Relaxed point defects in GeFe3 (Pm-3m)

Each is one defect in a periodic cell, named by the atoms that it adds and removes. Nearby atoms may have rearranged, and its site needn't be the most stable one. Unless it was free, the lattice is the bulk crystal's, which may come from another functional.

One Fe vacancy (Fe47Ge16, net moment 120.8 μB), relaxed in r2SCAN:
63
Lattice="-7.326 -7.326 0 0 7.326 7.326 -7.326 0 -7.326" pbc="T T T"
Fe -12.834 -5.494 -7.31
Fe -9.154 -1.828 -7.324
Fe -12.834 -7.31 -5.494
Fe -10.994 -5.494 -5.494
Fe -12.834 -3.679 -5.494
Fe -7.326 -1.808 -5.494
Fe -12.834 -5.494 -3.679
Ge -10.987 -3.667 -3.667
Ge -7.326 -3.662 -3.662
Fe -9.154 -1.828 -3.665
Fe -5.498 -1.828 -3.665
Ge -7.326 0.027 -3.69
Fe -7.326 1.831 -1.855
Fe -9.154 -7.324 -1.828
Fe -7.326 -5.494 -1.808
Fe -9.154 -3.665 -1.828
Fe -5.498 -3.665 -1.828
Fe -10.989 -1.831 -1.831
Fe -7.326 -1.831 -1.831
Fe -3.663 -1.831 -1.831
Fe -9.154 0.002 -1.835
Fe -5.498 0.002 -1.835
Fe -3.663 1.831 -1.831
Fe -9.154 3.661 -1.835
Fe -5.498 3.661 -1.835
Ge -7.326 -3.69 0.027
Fe -9.154 -1.835 0.002
Fe -5.498 -1.835 0.002
Ge -10.987 0.004 0.004
Ge -7.326 -0.001 -0.001
Ge -3.664 0.004 0.004
Ge 0 0.027 0.027
Fe -9.156 1.831 0
Fe -5.496 1.831 0
Fe -1.818 1.831 0.016
Ge -10.987 3.659 0.004
Ge -7.326 3.664 -0.001
Ge -3.664 3.659 0.004
Fe -5.498 5.498 0.002
Fe -7.326 -1.855 1.831
Fe -3.663 -1.831 1.831
Fe -9.156 0 1.831
Fe -5.496 0 1.831
Fe -1.818 0.016 1.831
Fe -7.326 1.831 1.831
Fe -3.658 1.831 1.831
Fe -1.818 3.647 1.831
Fe -9.156 3.662 1.831
Fe -5.496 3.662 1.831
Fe -3.663 5.494 1.831
Fe -1.818 1.831 3.647
Ge 0 3.636 3.636
Fe -9.154 -1.835 3.661
Fe -5.498 -1.835 3.661
Ge -10.987 0.004 3.659
Ge -7.326 -0.001 3.664
Ge -3.664 0.004 3.659
Fe -9.156 1.831 3.662
Fe -5.496 1.831 3.662
Ge -3.664 3.659 3.659
Fe -5.498 0.002 5.498
Fe -3.663 1.831 5.494
Fe 0 5.494 5.494

One Ge vacancy (Fe48Ge15, net moment 123.3 μB), relaxed in r2SCAN:
63
Lattice="-7.326 -7.326 0 0 7.326 7.326 -7.326 0 -7.326" pbc="T T T"
Fe -10.989 -5.495 -5.495
Fe -9.157 -3.662 -5.495
Fe -7.326 -1.795 -5.531
Fe -5.531 0 -5.531
Fe -9.157 -5.495 -3.662
Ge -10.989 -3.663 -3.663
Ge -7.326 -3.663 -3.663
Fe -9.157 -1.831 -3.664
Fe -5.495 -1.831 -3.664
Ge -7.326 0 -3.689
Ge -3.663 0 -3.663
Fe -5.495 1.831 -3.664
Fe -7.326 -5.531 -1.795
Fe -9.157 -3.664 -1.831
Fe -5.495 -3.664 -1.831
Fe -10.989 -1.831 -1.831
Fe -7.326 -1.833 -1.833
Fe -3.662 -1.831 -1.831
Fe -9.159 0 -1.833
Fe -5.493 0 -1.833
Fe -1.795 0 -1.795
Fe -7.326 1.833 -1.833
Fe -3.662 1.831 -1.831
Fe -5.495 3.664 -1.831
Fe -5.531 -5.531 0
Ge -7.326 -3.689 0
Ge -3.663 -3.663 0
Fe -9.159 -1.833 0
Fe -5.493 -1.833 0
Fe -1.795 -1.795 0
Ge -11.015 0 0
Ge -7.326 0 0
Ge -3.637 0 0
Fe -9.159 1.833 0
Fe -5.493 1.833 0
Fe -1.795 1.795 0
Ge -7.326 3.689 0
Ge -3.663 3.663 0
Fe -5.531 5.531 0
Fe -5.495 -3.664 1.831
Fe -7.326 -1.833 1.833
Fe -3.662 -1.831 1.831
Fe -9.159 0 1.833
Fe -5.493 0 1.833
Fe -1.795 0 1.795
Fe -7.326 1.833 1.833
Fe -3.662 1.831 1.831
Fe 0 1.795 1.795
Fe -5.495 3.664 1.831
Fe -1.831 3.662 1.831
Fe -3.664 5.495 1.831
Fe -5.495 -1.831 3.664
Ge -7.326 0 3.689
Ge -3.663 0 3.663
Fe -5.495 1.831 3.664
Fe -1.831 1.831 3.662
Ge -3.663 3.663 3.663
Ge 0 3.663 3.663
Fe -1.831 5.495 3.664
Fe -5.531 0 5.531
Fe -3.664 1.831 5.495
Fe -1.831 3.664 5.495
Fe 0 5.531 5.531
